Relaxed structures: R-3m GeSb2Te4(0001) on P-3m1 MgCl2(0001)

3 cells of GeSb2Te4(0001) on 4 of MgCl2(0001), with [1-100] along [11-20]; the film is strained by −2.0% and −2.0% in the plane and +2.2% along its normal. The learned potential PET-MAD placed the film on the substrate, for up to three pairs of terminations. DFT then relaxed up to 6 Å on each side of the interface, with the rest of the substrate held and the rest of the film rigid, and the same atoms of each slab alone.

The interface (32 Cl, 6 Ge, 16 Mg, 12 Sb and 24 Te atoms), relaxed in r2SCAN+rVV10:
90
Lattice="7.2295 0 0 -3.6148 6.261 0 0 0 64" pbc="T T F"
Cl 1.804 1.04 7.625
Cl 5.419 1.04 7.625
Cl -0.004 4.17 7.625
Cl 3.611 4.17 7.625
Mg 1.801 3.126 9.004
Mg 5.416 3.126 9.004
Mg -0.007 6.256 9.004
Mg 3.608 6.256 9.004
Cl -0.005 2.082 10.368
Cl 3.61 2.082 10.368
Cl -1.812 5.213 10.368
Cl 1.802 5.213 10.368
Cl 1.807 1.044 13.461
Cl 5.422 1.044 13.461
Cl 0 4.174 13.461
Cl 3.615 4.174 13.461
Mg 0 0 14.828
Mg 3.615 0 14.828
Mg -1.807 3.13 14.828
Mg 1.807 3.13 14.828
Cl 0 2.087 16.194
Cl 3.615 2.087 16.194
Cl -1.807 5.218 16.194
Cl 1.807 5.218 16.194
Cl 1.807 1.044 19.306
Cl 5.422 1.044 19.306
Cl 0 4.174 19.306
Cl 3.615 4.174 19.306
Mg 0 0 20.672
Mg 3.615 0 20.672
Mg -1.807 3.13 20.672
Mg 1.807 3.13 20.672
Cl 0 2.087 22.038
Cl 3.615 2.087 22.038
Cl -1.807 5.218 22.038
Cl 1.807 5.218 22.038
Cl 1.806 1.037 25.108
Cl 5.42 1.035 25.104
Cl -0.002 4.175 25.104
Cl 3.609 4.17 25.102
Mg 1.811 3.13 26.477
Mg 5.417 3.126 26.469
Mg -0.004 6.25 26.484
Mg 3.608 6.259 26.479
Cl 0.003 2.099 27.83
Cl 3.619 2.069 27.842
Cl -1.826 5.209 27.845
Cl 1.807 5.214 27.86
Te -0.413 1.211 31.411
Te 3.208 3.321 31.404
Te -0.401 5.399 31.402
Sb 4.41 1.22 33.133
Sb 0.799 3.311 33.132
Sb -2.817 5.396 33.134
Te 2.001 1.223 35.18
Te -1.611 3.307 35.179
Te 2.001 5.395 35.17
Ge -0.41 1.22 36.878
Ge 3.205 3.307 36.878
Ge -0.409 5.394 36.878
Te 4.41 1.219 38.6
Te 0.795 3.306 38.6
Te -2.819 5.393 38.6
Sb 1.998 1.22 40.648
Sb -1.616 3.306 40.648
Sb 1.998 5.393 40.648
Te -0.411 1.218 42.385
Te 3.204 3.305 42.385
Te -0.411 5.393 42.385
Te 4.415 1.221 45.42
Te 0.8 3.308 45.42
Te -2.815 5.395 45.42
Sb 2.004 1.224 47.158
Sb -1.611 3.311 47.158
Sb 2.004 5.398 47.158
Te -0.407 1.22 49.209
Te 3.208 3.307 49.209
Te -0.407 5.394 49.209
Ge 4.41 1.22 50.93
Ge 0.796 3.307 50.93
Ge -2.819 5.394 50.93
Te 2.002 1.222 52.618
Te -1.613 3.308 52.618
Te 2.002 5.396 52.618
Sb -0.406 1.223 54.668
Sb 3.209 3.31 54.668
Sb -0.406 5.397 54.668
Te 4.411 1.218 56.404
Te 0.796 3.305 56.404
Te -2.818 5.393 56.404

The strained slab of R-3m GeSb2Te4(0001) alone (6 Ge, 12 Sb and 24 Te atoms), relaxed in r2SCAN+rVV10:
42
Lattice="7.2295 0 0 -3.6148 6.261 0 0 0 38.4" pbc="T T F"
Te -0.407 1.221 6.699
Te 3.208 3.308 6.699
Te -0.407 5.395 6.699
Sb 4.415 1.22 8.435
Sb 0.8 3.308 8.435
Sb -2.815 5.394 8.435
Te 2 1.223 10.486
Te -1.614 3.309 10.486
Te 2 5.396 10.486
Ge -0.41 1.22 12.175
Ge 3.205 3.307 12.175
Ge -0.41 5.394 12.175
Te 4.41 1.219 13.897
Te 0.795 3.306 13.897
Te -2.82 5.393 13.897
Sb 1.998 1.219 15.945
Sb -1.617 3.306 15.945
Sb 1.998 5.393 15.945
Te -0.411 1.218 17.682
Te 3.204 3.305 17.682
Te -0.411 5.392 17.682
Te 4.414 1.22 20.717
Te 0.799 3.308 20.717
Te -2.816 5.394 20.717
Sb 2.003 1.224 22.456
Sb -1.612 3.31 22.456
Sb 2.003 5.397 22.456
Te -0.408 1.22 24.505
Te 3.207 3.307 24.505
Te -0.408 5.394 24.505
Ge 4.41 1.22 26.227
Ge 0.795 3.307 26.227
Ge -2.82 5.394 26.227
Te 2.001 1.221 27.915
Te -1.614 3.308 27.915
Te 2.001 5.395 27.915
Sb -0.407 1.223 29.965
Sb 3.208 3.31 29.965
Sb -0.407 5.397 29.965
Te 4.41 1.218 31.701
Te 0.796 3.305 31.701
Te -2.819 5.392 31.701
